Relaxed crystal structures

ZrTa5C2 (P4/mmm), relaxed in r2SCAN:
{"group": "P4/mmm", "cell": {"a": 3.299, "c": 11.518}, "sites": [["Zr", "1a", 0, 0, 0], ["Ta", "1d", 0.5, 0.5, 0.5], ["Ta", "2g", 0, 0, 0.3195], ["Ta", "2h", 0.5, 0.5, 0.1838], ["C", "1b", 0, 0, 0.5], ["C", "1c", 0.5, 0.5, 0]]}

ZrTa5C2 (P-6m2), relaxed in r2SCAN:
{"group": "P-6m2", "cell": {"a": 3.086, "c": 15.144}, "sites": [["Zr", "1a", 0, 0, 0], ["Ta", "2h", "1/3", "2/3", 0.1707], ["C", "2i", "2/3", "1/3", 0.2551], ["Ta", "2g", 0, 0, 0.3385], ["Ta", "1d", "1/3", "2/3", 0.5]]}

ZrTa2C (P63/mmc), no spin, relaxed in r2SCAN:
{"group": "P6_3/mmc", "cell": {"a": 3.114, "c": 15.389}, "sites": [["Zr", "2c", "1/3", "2/3", 0.25], ["Ta", "4f", "1/3", "2/3", 0.5816], ["C", "2a", 0, 0, 0]]}

ZrTa5C2 (P21/m), relaxed in r2SCAN:
{"group": "P2_1/m", "cell": {"a": 16.364, "b": 3.069, "c": 4.975, "beta": 93.77}, "sites": [["Ta", "2e", 0.028, 0.75, 0.7533], ["Ta", "2e", 0.1378, 0.75, 0.2872], ["Ta", "2e", 0.1941, 0.25, 0.794], ["Ta", "2e", 0.3029, 0.25, 0.3199], ["Zr", "2e", 0.3638, 0.75, 0.8108], ["Ta", "2e", 0.4667, 0.75, 0.2828], ["C", "2e", 0.0826, 0.25, 0.02], ["C", "2e", 0.2475, 0.75, 0.0576]]}

ZrTa5C2 (C2), relaxed in r2SCAN:
{"group": "C2", "cell": {"a": 9.186, "b": 5.38, "c": 5.083, "beta": 91.3}, "sites": [["Zr", "2a", 0, 0, 0], ["Ta", "2b", 0, 0.6647, 0.5], ["Ta", "4c", 0.1697, 0.1663, 0.5146], ["Ta", "4c", 0.1696, 0.5028, 0.9952], ["C", "4c", 0.1717, 0.8263, 0.7448]]}

ZrTa5C2 (P21/m), relaxed in r2SCAN:
{"group": "P2_1/m", "cell": {"a": 80.151, "b": 3.129, "c": 4.942, "beta": 90.11}, "sites": [["Ta", "2e", 0.0055, 0.75, 0.7466], ["Ta", "2e", 0.028, 0.75, 0.2526], ["Ta", "2e", 0.0391, 0.25, 0.7459], ["Ta", "2e", 0.0615, 0.25, 0.2519], ["Ta", "2e", 0.0726, 0.75, 0.7453], ["Ta", "2e", 0.095, 0.75, 0.2512], ["Ta", "2e", 0.1061, 0.25, 0.7446], ["Ta", "2e", 0.1285, 0.25, 0.2507], ["Ta", "2e", 0.1396, 0.75, 0.744], ["Ta", "2e", 0.162, 0.75, 0.2501], ["Ta", "2e", 0.1732, 0.25, 0.7433], ["Ta", "2e", 0.1956, 0.25, 0.2493], ["Ta", "2e", 0.2067, 0.75, 0.7426], ["Ta", "2e", 0.2291, 0.75, 0.2487], ["Ta", "2e", 0.2402, 0.25, 0.7422], ["Ta", "2e", 0.2626, 0.25, 0.2493], ["Ta", "2e", 0.2739, 0.75, 0.7432], ["Ta", "2e", 0.296, 0.75, 0.2519], ["Ta", "2e", 0.3076, 0.25, 0.746], ["Ta", "2e", 0.3293, 0.25, 0.2501], ["Zr", "2e", 0.3419, 0.75, 0.7325], ["Zr", "2e", 0.3663, 0.75, 0.2428], ["Zr", "2e", 0.3784, 0.25, 0.7404], ["Zr", "2e", 0.4044, 0.25, 0.2455], ["Zr", "2e", 0.4126, 0.75, 0.7465], ["Ta", "2e", 0.44, 0.75, 0.2479], ["Ta", "2e", 0.4426, 0.25, 0.7482], ["Ta", "2e", 0.4704, 0.25, 0.249], ["Ta", "2e", 0.4709, 0.75, 0.7491], ["Ta", "2e", 0.5001, 0.75, 0.25], ["C", "2e", 0.0168, 0.25, -0.0004], ["C", "2e", 0.0503, 0.75, -0.0011], ["C", "2e", 0.0838, 0.25, -0.0018], ["C", "2e", 0.1173, 0.75, -0.0024], ["C", "2e", 0.1508, 0.25, -0.0031], ["C", "2e", 0.1844, 0.75, -0.0038], ["C", "2e", 0.2179, 0.25, -0.0044], ["C", "2e", 0.2514, 0.75, -0.0045], ["C", "2e", 0.2849, 0.25, -0.0032], ["C", "2e", 0.3185, 0.75, -0.0001]]}

ZrTa5C2 (C2/m), relaxed in r2SCAN:
{"group": "C2/m", "cell": {"a": 5.333, "b": 3.13, "c": 148.822, "beta": 89.56}, "sites": [["Ta", "4i", 0.1668, 0, 0.0082], ["Ta", "4i", 0.831, 0, 0.0251], ["Ta", "4i", 0.1646, 0, 0.0415], ["Ta", "4i", 0.8288, 0, 0.0583], ["Ta", "4i", 0.1623, 0, 0.0747], ["Ta", "4i", 0.8266, 0, 0.0916], ["Ta", "4i", 0.16, 0, 0.108], ["Ta", "4i", 0.8243, 0, 0.1248], ["Ta", "4i", 0.1578, 0, 0.1412], ["Ta", "4i", 0.822, 0, 0.1581], ["Ta", "4i", 0.1556, 0, 0.1745], ["Ta", "4i", 0.8197, 0, 0.1913], ["Ta", "4i", 0.1536, 0, 0.2077], ["Ta", "4i", 0.8177, 0, 0.2246], ["Ta", "4i", 0.1519, 0, 0.241], ["Ta", "4i", 0.8159, 0, 0.2578], ["Ta", "4i", 0.1506, 0, 0.2743], ["Ta", "4i", 0.8147, 0, 0.2911], ["Ta", "4i", 0.1496, 0, 0.3076], ["Ta", "4i", 0.8122, 0, 0.3244], ["Zr", "4i", 0.2426, 0, 0.3417], ["Zr", "4i", 0.865, 0, 0.3599], ["Zr", "4i", 0.2041, 0, 0.3779], ["Zr", "4i", 0.8624, 0, 0.3958], ["Zr", "4i", 0.2112, 0, 0.4141], ["Ta", "4i", 0.7564, 0, 0.4309], ["Ta", "4i", 0.2559, 0, 0.4461], ["Ta", "4i", 0.7568, 0, 0.4615], ["Ta", "4i", 0.2543, 0, 0.4769], ["Ta", "4i", 0.7517, 0, 0.4923], ["C", "4i", 0.4989, 0, 0.0166], ["C", "4i", 0.4967, 0, 0.0499], ["C", "4i", 0.4944, 0, 0.0831], ["C", "4i", 0.4922, 0, 0.1164], ["C", "4i", 0.4899, 0, 0.1497], ["C", "4i", 0.4877, 0, 0.1829], ["C", "4i", 0.4857, 0, 0.2162], ["C", "4i", 0.4839, 0, 0.2494], ["C", "4i", 0.4826, 0, 0.2827], ["C", "4i", 0.481, 0, 0.3159]]}

ZrTa5C2 (Pm), relaxed in r2SCAN:
{"group": "Pm", "cell": {"a": 80.034, "b": 3.132, "c": 4.944, "beta": 90.36}, "sites": [["Ta", "1b", 0.0056, 0.5, 0.745], ["Ta", "1b", 0.028, 0.5, 0.2525], ["Ta", "1a", 0.0392, 0, 0.7467], ["Ta", "1a", 0.0616, 0, 0.2543], ["Ta", "1b", 0.0727, 0.5, 0.7485], ["Ta", "1b", 0.0952, 0.5, 0.2561], ["Ta", "1a", 0.1063, 0, 0.7503], ["Ta", "1a", 0.1287, 0, 0.2576], ["Ta", "1b", 0.1398, 0.5, 0.7518], ["Ta", "1b", 0.1623, 0.5, 0.259], ["Ta", "1a", 0.1733, 0, 0.7529], ["Ta", "1a", 0.1959, 0, 0.2601], ["Ta", "1b", 0.2068, 0.5, 0.7536], ["Ta", "1b", 0.2295, 0.5, 0.26], ["Ta", "1a", 0.2403, 0, 0.7534], ["Ta", "1a", 0.2631, 0, 0.2586], ["Ta", "1b", 0.2738, 0.5, 0.7511], ["Ta", "1b", 0.2973, 0.5, 0.2552], ["Ta", "1a", 0.3067, 0, 0.7446], ["Ta", "1a", 0.3316, 0, 0.2099], ["Zr", "1b", 0.3397, 0.5, 0.6887], ["Ta", "1b", 0.3663, 0.5, 0.205], ["Ta", "1a", 0.3694, 0, 0.7054], ["Ta", "1a", 0.3969, 0, 0.2081], ["Ta", "1b", 0.3974, 0.5, 0.708], ["Ta", "1b", 0.4267, 0.5, 0.2111], ["Ta", "1a", 0.4265, 0, 0.7115], ["Ta", "1a", 0.4557, 0, 0.2141], ["Ta", "1b", 0.4562, 0.5, 0.7141], ["Ta", "1b", 0.484, 0.5, 0.2168], ["Ta", "1a", 0.4865, 0, 0.717], ["Zr", "1a", 0.5142, 0, 0.2193], ["Zr", "1b", 0.522, 0.5, 0.7202], ["Zr", "1b", 0.5486, 0.5, 0.222], ["Zr", "1a", 0.5599, 0, 0.7236], ["Zr", "1a", 0.5842, 0, 0.2244], ["Zr", "1b", 0.5972, 0.5, 0.7266], ["Zr", "1b", 0.6202, 0.5, 0.2313], ["Zr", "1a", 0.6341, 0, 0.7307], ["Zr", "1a", 0.6574, 0, 0.2392], ["Ta", "1b", 0.6705, 0.5, 0.7234], ["Ta", "1b", 0.6921, 0.5, 0.2304], ["Ta", "1a", 0.7037, 0, 0.7261], ["Ta", "1a", 0.7259, 0, 0.2362], ["Ta", "1b", 0.7372, 0.5, 0.731], ["Ta", "1b", 0.7595, 0.5, 0.2394], ["Ta", "1a", 0.7707, 0, 0.7337], ["Ta", "1a", 0.7931, 0, 0.2411], ["Ta", "1b", 0.8043, 0.5, 0.7352], ["Ta", "1b", 0.8267, 0.5, 0.2425], ["Ta", "1a", 0.8378, 0, 0.7365], ["Ta", "1a", 0.8602, 0, 0.2441], ["Ta", "1b", 0.8714, 0.5, 0.7382], ["Ta", "1b", 0.8938, 0.5, 0.2456], ["Ta", "1a", 0.9049, 0, 0.7399], ["Ta", "1a", 0.9274, 0, 0.2473], ["Ta", "1b", 0.9385, 0.5, 0.7415], ["Ta", "1b", 0.9609, 0.5, 0.249], ["Ta", "1a", 0.972, 0, 0.7432], ["Ta", "1a", 0.9945, 0, 0.2508], ["C", "1a", 0.0168, 0, -0.0013], ["C", "1b", 0.0504, 0.5, 0.0005], ["C", "1a", 0.0839, 0, 0.0023], ["C", "1b", 0.1175, 0.5, 0.0041], ["C", "1a", 0.151, 0, 0.0056], ["C", "1b", 0.1846, 0.5, 0.0067], ["C", "1a", 0.2182, 0, 0.0071], ["C", "1b", 0.2517, 0.5, 0.0069], ["C", "1a", 0.2851, 0, 0.0062], ["C", "1b", 0.3184, 0.5, -0.0121], ["C", "1a", 0.6812, 0, -0.024], ["C", "1b", 0.7148, 0.5, -0.018], ["C", "1a", 0.7484, 0, -0.0145], ["C", "1b", 0.7819, 0.5, -0.0125], ["C", "1a", 0.8155, 0, -0.011], ["C", "1b", 0.849, 0.5, -0.0096], ["C", "1a", 0.8826, 0, -0.0081], ["C", "1b", 0.9161, 0.5, -0.0064], ["C", "1a", 0.9497, 0, -0.0047], ["C", "1b", 0.9833, 0.5, -0.003]]}

ZrTa5C2 (P4mm), relaxed in r2SCAN:
{"group": "P4mm", "cell": {"a": 3.285, "c": 11.365}, "sites": [["Zr", "1b", 0.5, 0.5, 0], ["C", "1a", 0, 0, -0.0004], ["Ta", "1a", 0, 0, 0.1899], ["C", "1b", 0.5, 0.5, 0.1968], ["Ta", "1b", 0.5, 0.5, 0.3814], ["Ta", "1a", 0, 0, 0.5232], ["Ta", "1b", 0.5, 0.5, 0.6673], ["Ta", "1a", 0, 0, 0.8108]]}

ZrTaC2 (P4/mmm), no spin, relaxed in r2SCAN:
{"group": "P4/mmm", "cell": {"a": 3.239, "c": 4.565}, "sites": [["Zr", "1a", 0, 0, 0], ["C", "1c", 0.5, 0.5, 0], ["Ta", "1d", 0.5, 0.5, 0.5], ["C", "1b", 0, 0, 0.5]]}

ZrTa2C2 (R-3m), no spin, relaxed in r2SCAN:
{"group": "R-3m", "cell": {"a": 3.191, "c": 22.971}, "sites": [["Zr", "3a", 0, 0, 0], ["Ta", "6c", 0, 0, 0.2197], ["C", "6c", 0, 0, 0.3967]]}

ZrTa5C2 (P21/m), relaxed in r2SCAN:
{"group": "P2_1/m", "cell": {"a": 7.749, "b": 3.223, "c": 49.04, "beta": 88.11}, "sites": [["Zr", "2e", 0.9544, 0.25, 0.0275], ["Zr", "2e", 0.8631, 0.75, 0.0824], ["Zr", "2e", 0.772, 0.25, 0.1375], ["Zr", "2e", 0.6824, 0.75, 0.1925], ["Zr", "2e", 0.6012, 0.25, 0.2479], ["Ta", "2e", 0.3364, 0.25, 0.0028], ["Ta", "2e", 0.2453, 0.75, 0.0577], ["Ta", "2e", 0.1548, 0.25, 0.1125], ["Ta", "2e", 0.0651, 0.75, 0.1671], ["Ta", "2e", 0.9789, 0.25, 0.2209], ["Ta", "2e", 0.5722, 0.25, 0.0523], ["Ta", "2e", 0.4808, 0.75, 0.1075], ["Ta", "2e", 0.39, 0.25, 0.1633], ["Ta", "2e", 0.3023, 0.75, 0.2201], ["Ta", "2e", 0.227, 0.25, 0.2759], ["C", "2e", 0.1635, 0.75, 0.0159], ["C", "2e", 0.0721, 0.25, 0.0709], ["C", "2e", 0.9815, 0.75, 0.1257], ["C", "2e", 0.8919, 0.25, 0.18], ["C", "2e", 0.8065, 0.75, 0.234], ["C", "2e", 0.7449, 0.75, 0.0391], ["C", "2e", 0.6533, 0.25, 0.0941], ["C", "2e", 0.5616, 0.75, 0.1493], ["C", "2e", 0.475, 0.25, 0.2051], ["C", "2e", 0.3993, 0.75, 0.261], ["Ta", "2e", 0.9203, 0.75, 0.2726], ["Ta", "2e", 0.5148, 0.75, 0.3012], ["Ta", "2e", 0.8013, 0.25, 0.3144], ["Ta", "2e", 0.1011, 0.75, 0.327], ["Ta", "2e", 0.3884, 0.25, 0.3433], ["Ta", "2e", 0.6881, 0.75, 0.3584], ["Ta", "2e", 0.9881, 0.25, 0.3728], ["Ta", "2e", 0.2794, 0.75, 0.3876], ["Ta", "2e", 0.5767, 0.25, 0.4033], ["Ta", "2e", 0.8746, 0.75, 0.4177], ["Ta", "2e", 0.1697, 0.25, 0.4327], ["Ta", "2e", 0.4656, 0.75, 0.4478], ["Ta", "2e", 0.7618, 0.25, 0.4626], ["Ta", "2e", 0.0565, 0.75, 0.4776], ["Ta", "2e", 0.3518, 0.25, 0.4925]]}

ZrTa5C2 (P21/m), no spin, relaxed in r2SCAN:
{"group": "P2_1/m", "cell": {"a": 7.681, "b": 3.248, "c": 19.908, "beta": 81.82}, "sites": [["Zr", "2e", 0.9456, 0.25, 0.069], ["Zr", "2e", 0.8383, 0.75, 0.2077], ["Ta", "2e", 0.3426, 0.25, -0.0046], ["Ta", "2e", 0.2342, 0.75, 0.1338], ["Ta", "2e", 0.5498, 0.25, 0.144], ["Ta", "2e", 0.4427, 0.75, 0.2811], ["C", "2e", 0.1639, 0.75, 0.0339], ["C", "2e", 0.0537, 0.25, 0.1699], ["C", "2e", 0.7308, 0.75, 0.1043], ["C", "2e", 0.6284, 0.25, 0.2419], ["Ta", "2e", 0.1454, 0.25, 0.2651], ["Ta", "2e", 0.7175, 0.25, 0.3405], ["Ta", "2e", 1, 0.75, 0.371], ["Ta", "2e", 0.2877, 0.25, 0.4037], ["Ta", "2e", 0.5677, 0.75, 0.446], ["Ta", "2e", 0.8556, 0.25, 0.4822]]}

ZrTa5C2 (C2/m), relaxed in r2SCAN:
{"group": "C2/m", "cell": {"a": 10.854, "b": 3.274, "c": 7.522, "beta": 111.52}, "sites": [["Zr", "2a", 0, 0, 0], ["Ta", "2c", 0, 0, 0.5], ["Ta", "4i", 0.3116, 0, 0.1844], ["Ta", "4i", 0.3446, 0, 0.6305], ["C", "4i", 0.3335, 0, 0.9113]]}

Ta3C (C2/m), no spin, relaxed in r2SCAN:
{"group": "C2/m", "cell": {"a": 10.651, "b": 3.223, "c": 7.567, "beta": 112.79}, "sites": [["Ta", "2a", 0, 0, 0], ["Ta", "2c", 0, 0, 0.5], ["Ta", "4i", 0.3125, 0, 0.1844], ["Ta", "4i", 0.3459, 0, 0.6368], ["C", "4i", 0.3399, 0, 0.9187]]}
